Relaxed surfaces of TlTaF8 (C2/m)

Miller indices refer to the conventional cell with roughly a = 7.9 Å, b = 7.7 Å, c = 11.0 Å, beta = 89.0°. A slab's termination, or an adsorbate's site, needn't be the most stable one. Unless it was free, the lattice is the bulk crystal's, which may come from another functional.

A (001) slab (16 F, 2 Ta and 2 Tl atoms), relaxed in r2SCAN+rVV10:
20
Lattice="5.7075 0 0 0.18 5.7046 0 0 0 24.0157" pbc="T T F"
F 3.128 1.104 7.391
F 1.202 3.092 7.391
F 0.514 0.498 8.056
Ta 1.814 1.757 8.498
F 2.965 2.873 9.492
F 2.328 0.377 9.914
F 0.45 2.315 9.914
F 4.856 4.705 11.445
Tl 2.854 0 12.008
F 3.924 1.84 12.008
Tl 0.09 2.852 12.008
F 1.963 3.864 12.008
F 1.031 0.999 12.571
F 5.437 3.39 14.102
F 3.559 5.327 14.102
F 2.922 2.831 14.524
Ta 4.074 3.947 15.518
F 5.373 5.206 15.96
F 4.685 2.613 16.625
F 2.759 4.6 16.625

A (001) slab (32 F, 4 Ta and 4 Tl atoms), relaxed in r2SCAN+rVV10 with the first 26 atoms held:
40
Lattice="5.7075 0 0 0.18 5.7046 0 0 0 34.8345" pbc="T T F"
F 4.858 4.707 11.452
Tl 2.854 0 12.008
F 3.934 1.83 12.008
Tl 0.09 2.852 12.008
F 1.953 3.874 12.008
F 1.029 0.997 12.564
F 5.418 3.375 14.106
F 3.544 5.309 14.106
F 2.888 2.798 14.434
Ta 4.011 3.886 15.496
F 5.289 5.124 16.037
F 4.566 2.498 16.566
F 2.641 4.485 16.566
F 2.929 0.911 18.269
F 1.003 2.898 18.269
F 0.281 0.272 18.797
Ta 1.559 1.51 19.339
F 2.682 2.598 20.401
F 2.025 0.088 20.728
F 0.152 2.021 20.728
F 4.54 4.399 22.27
F 3.616 1.522 22.827
Tl 5.479 2.544 22.827
F 1.635 3.566 22.827
Tl 2.716 5.396 22.827
F 0.711 0.689 23.383
F 3.128 1.104 7.391
F 1.202 3.092 7.391
F 0.514 0.498 8.056
Ta 1.814 1.757 8.498
F 2.965 2.873 9.492
F 2.328 0.377 9.914
F 0.45 2.315 9.914
F 5.119 3.081 24.921
F 3.241 5.019 24.921
F 2.604 2.523 25.343
Ta 3.756 3.639 26.337
F 5.055 4.898 26.778
F 4.367 2.304 27.444
F 2.441 4.292 27.444
